Relaxed crystal structures

CuGaHfS4 (P4122), relaxed in r2SCAN:
{"group": "P4_122", "cell": {"a": 7.295, "c": 10.097}, "sites": [["Ga", "4a", 0, 0.2336, 0], ["Hf", "4b", 0.5, 0.2544, 0], ["Cu", "4c", 0.2421, 0.2421, 0.375], ["S", "8d", 0.9912, 0.2473, 0.2402], ["S", "8d", 0.5086, 0.2467, 0.2499]]}

CuCd2GaS4 (P2), relaxed in r2SCAN:
{"group": "P2", "cell": {"a": 5.575, "b": 11.138, "c": 5.625, "beta": 89.21}, "sites": [["Cu", "1a", 0, 0, 0], ["Cd", "1d", 0.5, -0.0043, 0.5], ["Cu", "1c", 0.5, 0.2289, 0], ["Ga", "1b", 0, 0.2211, 0.5], ["Ga", "1d", 0.5, 0.4655, 0.5], ["Cd", "1a", 0, 0.4669, 0], ["Cd", "1b", 0, 0.7416, 0.5], ["Cd", "1c", 0.5, 0.7413, 0], ["S", "2e", 0.2312, 0.1217, 0.2324], ["S", "2e", 0.2664, 0.341, 0.7321], ["S", "2e", 0.2707, 0.5888, 0.2681], ["S", "2e", 0.2305, 0.8716, 0.7707]]}

LiCu2Cd4Ga3S10 (C2), relaxed in r2SCAN:
{"group": "C2", "cell": {"a": 5.546, "b": 27.858, "c": 5.55, "beta": 90.29}, "sites": [["Li", "2a", 0, 0.002, 0], ["Cd", "2b", 0, 0.5005, 0.5], ["Cd", "2a", 0, 0.6061, 0], ["Cd", "2b", 0, 0.1083, 0.5], ["Ga", "2a", 0, 0.2082, 0], ["Cu", "2b", 0, 0.7119, 0.5], ["Cd", "2a", 0, 0.8079, 0], ["Ga", "2b", 0, 0.3074, 0.5], ["Cu", "2a", 0, 0.4033, 0], ["Ga", "2b", 0, 0.9074, 0.5], ["S", "4c", 0.2394, 0.0537, 0.2429], ["S", "4c", 0.2551, 0.1682, 0.755], ["S", "4c", 0.2307, 0.2568, 0.2634], ["S", "4c", 0.2352, 0.3572, 0.7299], ["S", "4c", 0.2638, 0.4461, 0.2365]]}

LiCu2Cd4Ga3Se10 (C2), relaxed in r2SCAN:
{"group": "C2", "cell": {"a": 5.812, "b": 29.265, "c": 5.824, "beta": 90.25}, "sites": [["Li", "2a", 0, 0.0026, 0], ["Cd", "2b", 0, 0.501, 0.5], ["Cd", "2a", 0, 0.6056, 0], ["Cd", "2b", 0, 0.1078, 0.5], ["Ga", "2a", 0, 0.2075, 0], ["Cu", "2b", 0, 0.7108, 0.5], ["Cd", "2a", 0, 0.8077, 0], ["Ga", "2b", 0, 0.3072, 0.5], ["Cu", "2a", 0, 0.404, 0], ["Ga", "2b", 0, 0.9075, 0.5], ["Se", "4c", 0.2397, 0.0536, 0.2431], ["Se", "4c", 0.2565, 0.1664, 0.7528], ["Se", "4c", 0.2355, 0.2561, 0.2631], ["Se", "4c", 0.2351, 0.3576, 0.7346], ["Se", "4c", 0.2623, 0.4475, 0.235]]}

LiCu3Cd6Ga4S14 (C2), relaxed in r2SCAN:
{"group": "C2", "cell": {"a": 5.566, "b": 39.149, "c": 5.551, "beta": 89.8}, "sites": [["Li", "2a", 0, 0.0001, 0], ["Cd", "2b", 0, 0.5008, 0.5], ["Cd", "2a", 0, 0.5756, 0], ["Cd", "2b", 0, 0.0763, 0.5], ["Ga", "2a", 0, 0.1473, 0], ["Cu", "2b", 0, 0.6509, 0.5], ["Cu", "2a", 0, 0.7139, 0], ["Ga", "2b", 0, 0.2113, 0.5], ["Cd", "2a", 0, 0.2817, 0], ["Ga", "2b", 0, 0.782, 0.5], ["Ga", "2a", 0, 0.8529, 0], ["Cu", "2b", 0, 0.3495, 0.5], ["Cd", "2a", 0, 0.4259, 0], ["Cd", "2b", 0, 0.9236, 0.5], ["S", "4c", 0.2386, 0.0381, 0.2405], ["S", "4c", 0.2534, 0.1194, 0.7509], ["S", "4c", 0.2458, 0.1827, 0.243], ["S", "4c", 0.2653, 0.2458, 0.7291], ["S", "4c", 0.2695, 0.3172, 0.2634], ["S", "4c", 0.2435, 0.3802, 0.7554], ["S", "4c", 0.2616, 0.4617, 0.2446]]}

LiCu4Cd6Ga5S16 (P2), relaxed in r2SCAN:
{"group": "P2", "cell": {"a": 5.531, "b": 22.213, "c": 5.53, "beta": 89.74}, "sites": [["Li", "1a", 0, 0.0005, 0], ["Cd", "1d", 0.5, 0.0022, 0.5], ["Cd", "1c", 0.5, 0.1341, 0], ["Cd", "1b", 0, 0.1361, 0.5], ["Ga", "1a", 0, 0.262, 0], ["Cu", "1d", 0.5, 0.2672, 0.5], ["Cu", "1c", 0.5, 0.3799, 0], ["Ga", "1b", 0, 0.3747, 0.5], ["Cu", "1a", 0, 0.4915, 0], ["Ga", "1d", 0.5, 0.4888, 0.5], ["Ga", "1c", 0.5, 0.6136, 0], ["Cd", "1b", 0, 0.6129, 0.5], ["Ga", "1a", 0, 0.7395, 0], ["Cu", "1d", 0.5, 0.733, 0.5], ["Cd", "1b", 0, 0.8692, 0.5], ["Cd", "1c", 0.5, 0.8646, 0], ["S", "2e", 0.2371, 0.0673, 0.2407], ["S", "2e", 0.2534, 0.2115, 0.7515], ["S", "2e", 0.2489, 0.3238, 0.2444], ["S", "2e", 0.2454, 0.4365, 0.7448], ["S", "2e", 0.2699, 0.5487, 0.2335], ["S", "2e", 0.2635, 0.6755, 0.769], ["S", "2e", 0.2448, 0.7873, 0.2575], ["S", "2e", 0.2453, 0.932, 0.7622]]}

LiCu4Cd10Ga5S20 (P2), relaxed in r2SCAN:
{"group": "P2", "cell": {"a": 5.581, "b": 28.166, "c": 5.578, "beta": 90.19}, "sites": [["Li", "1a", 0, 0.0036, 0], ["Cd", "1d", 0.5, 0.0056, 0.5], ["Cd", "1c", 0.5, 0.1074, 0], ["Cd", "1b", 0, 0.1083, 0.5], ["Cd", "1a", 0, 0.2193, 0], ["Cd", "1d", 0.5, 0.2195, 0.5], ["Cd", "1c", 0.5, 0.3315, 0], ["Cd", "1b", 0, 0.3304, 0.5], ["Cd", "1a", 0, 0.4433, 0], ["Cd", "1d", 0.5, 0.4418, 0.5], ["Ga", "1c", 0.5, 0.5415, 0], ["Cu", "1b", 0, 0.544, 0.5], ["Ga", "1a", 0, 0.6289, 0], ["Cu", "1d", 0.5, 0.6316, 0.5], ["Cu", "1c", 0.5, 0.7185, 0], ["Ga", "1b", 0, 0.7175, 0.5], ["Cd", "1a", 0, 0.814, 0], ["Ga", "1d", 0.5, 0.8139, 0.5], ["Ga", "1c", 0.5, 0.9126, 0], ["Cu", "1b", 0, 0.9069, 0.5], ["S", "2e", 0.2359, 0.0537, 0.2387], ["S", "2e", 0.2512, 0.1654, 0.7505], ["S", "2e", 0.251, 0.2769, 0.2489], ["S", "2e", 0.2467, 0.3885, 0.7497], ["S", "2e", 0.2531, 0.5005, 0.2518], ["S", "2e", 0.254, 0.5878, 0.7522], ["S", "2e", 0.2438, 0.6754, 0.2469], ["S", "2e", 0.266, 0.7625, 0.7306], ["S", "2e", 0.2692, 0.8612, 0.2646], ["S", "2e", 0.238, 0.9484, 0.7607]]}

LiCu4Cd10Ga5S20 (I-4), relaxed in r2SCAN:
{"group": "I-4", "cell": {"a": 12.58, "c": 11.062}, "sites": [["Li", "2a", 0, 0, 0], ["Cu", "8g", 0.3995, 0.8007, 0.0001], ["Cd", "2b", 0, 0, 0.5], ["Cd", "8g", 0.4007, 0.7994, 0.5009], ["Ga", "2c", 0, 0.5, 0.25], ["Ga", "8g", 0.3999, 0.2983, 0.2474], ["Cd", "2d", 0, 0.5, 0.75], ["Cd", "8g", 0.4, 0.2994, 0.7528], ["S", "8g", 0.1473, 0.0359, 0.1304], ["S", "8g", 0.5437, 0.8362, 0.1229], ["S", "8g", 0.9432, 0.6352, 0.1259], ["S", "8g", 0.3431, 0.4339, 0.1237], ["S", "8g", 0.7437, 0.2337, 0.1248]]}
